Relaxed crystal structures

ScNiAl2 (Cmcm), relaxed in r2SCAN:
{"group": "Cmcm", "cell": {"a": 3.995, "b": 9.474, "c": 6.663}, "sites": [["Sc", "4c", 0, 0.0664, 0.25], ["Ni", "4c", 0, 0.7896, 0.25], ["Al", "8f", 0, 0.3519, 0.0515]]}

ScCr2Al4 (I4/mmm), relaxed in r2SCAN:
{"group": "I4/mmm", "cell": {"a": 6.639, "c": 5.099}, "sites": [["Sc", "2a", 0, 0, 0], ["Cr", "4d", 0, 0.5, 0.25], ["Al", "8h", 0.3038, 0.3038, 0]]}

ScCr2Al4 (I4/mmm), no spin, relaxed in r2SCAN:
{"group": "I4/mmm", "cell": {"a": 6.458, "c": 5.004}, "sites": [["Sc", "2a", 0, 0, 0], ["Cr", "4d", 0, 0.5, 0.25], ["Al", "8h", 0.3024, 0.3024, 0]]}

ScNbAl6 (P4/mmm), relaxed in r2SCAN:
{"group": "P4/mmm", "cell": {"a": 3.892, "c": 8.77}, "sites": [["Sc", "1a", 0, 0, 0], ["Nb", "1d", 0.5, 0.5, 0.5], ["Al", "1c", 0.5, 0.5, 0], ["Al", "1b", 0, 0, 0.5], ["Al", "4i", 0, 0.5, 0.2557]]}

ScAl3 (I4/mmm), relaxed in r2SCAN:
{"group": "I4/mmm", "cell": {"a": 4.004, "c": 8.769}, "sites": [["Sc", "2a", 0, 0, 0], ["Al", "2b", 0, 0, 0.5], ["Al", "4d", 0, 0.5, 0.25]]}

ScZrAl4 (P63mc), relaxed in r2SCAN:
{"group": "P6_3mc", "cell": {"a": 5.296, "c": 8.76}, "sites": [["Sc", "2b", "1/3", "2/3", 0.063], ["Zr", "2b", "1/3", "2/3", 0.4282], ["Al", "2a", 0, 0, -0.0044], ["Al", "6c", 0.8294, 0.1706, 0.2456]]}

ScNi2Al5 (I4/mmm), relaxed in r2SCAN:
{"group": "I4/mmm", "cell": {"a": 3.989, "c": 14.582}, "sites": [["Sc", "2a", 0, 0, 0], ["Ni", "4e", 0, 0, 0.2393], ["Al", "2b", 0, 0, 0.5], ["Al", "8g", 0, 0.5, 0.148]]}

ScCoAl2 (Cmcm), relaxed in r2SCAN:
{"group": "Cmcm", "cell": {"a": 3.955, "b": 9.331, "c": 6.808}, "sites": [["Sc", "4c", 0, 0.0639, 0.25], ["Co", "4c", 0, 0.7877, 0.25], ["Al", "8f", 0, 0.348, 0.0537]]}

ScCuAl2 (Cmcm), relaxed in r2SCAN:
{"group": "Cmcm", "cell": {"a": 4.07, "b": 9.629, "c": 6.641}, "sites": [["Sc", "4c", 0, 0.0713, 0.25], ["Cu", "4c", 0, 0.7889, 0.25], ["Al", "8f", 0, 0.3616, 0.0514]]}

ScTi2Al7 (Cmmm), relaxed in r2SCAN:
{"group": "Cmmm", "cell": {"a": 3.985, "b": 20.2, "c": 4.036}, "sites": [["Sc", "2a", 0, 0, 0], ["Ti", "4i", 0, 0.1951, 0], ["Al", "2c", 0.5, 0, 0.5], ["Al", "4i", 0, 0.3976, 0], ["Al", "4j", 0, 0.1024, 0.5], ["Al", "4j", 0, 0.296, 0.5]]}

ScV2Al4 (I4/mmm), relaxed in r2SCAN:
{"group": "I4/mmm", "cell": {"a": 6.584, "c": 5.122}, "sites": [["Sc", "2a", 0, 0, 0], ["V", "4d", 0, 0.5, 0.25], ["Al", "8h", 0.3017, 0.3017, 0]]}
